Relaxed surfaces of LiMg11Zn4Te16 (I-42m)

Miller indices refer to the conventional cell with roughly a = 12.7 Å, c = 12.7 Å. A slab's termination, or an adsorbate's site, needn't be the most stable one. Unless it was free, the lattice is the bulk crystal's, which may come from another functional.

A (110) slab with Cl added as an adsorbate (ClLiMg11Te16Zn4), relaxed in RPBE with the first 16 atoms held:
33
Lattice="11.2512 0 0 -3.8362 10.577 0 0 0 21.299" pbc="T T F"
Te 6.658 1.465 5.837
Te -0.893 6.759 5.837
Te 2.958 4.219 5.89
Te 6.679 9.527 5.886
Mg 4.015 1.75 6.54
Mg 0.277 4.371 6.54
Mg 7.714 7.056 6.544
Mg 4.003 9.657 6.544
Te 2.728 0 8.281
Te -0.93 2.564 8.281
Mg 7.479 2.644 8.283
Zn 3.683 5.254 8.269
Te 6.435 5.288 8.284
Mg -0.064 7.933 8.283
Te 2.777 7.853 8.284
Zn 7.391 10.543 8.297
Te 2.796 3.989 10.493
Te 6.534 9.321 10.55
Te 6.514 1.295 10.609
Te -1.004 6.565 10.609
Mg 3.633 1.282 10.701
Mg -0.033 3.852 10.701
Mg 7.338 6.583 10.714
Mg 3.687 9.143 10.714
Zn 7.562 3.08 12.326
Zn 0.317 8.159 12.326
Li 0.056 0.08 12.827
Te 10.045 2.502 12.874
Te -1.072 10.296 12.874
Mg 3.595 5.127 13.03
Te 6.485 5.311 13.063
Te 2.781 7.907 13.063
Cl 2.626 3.746 14.558
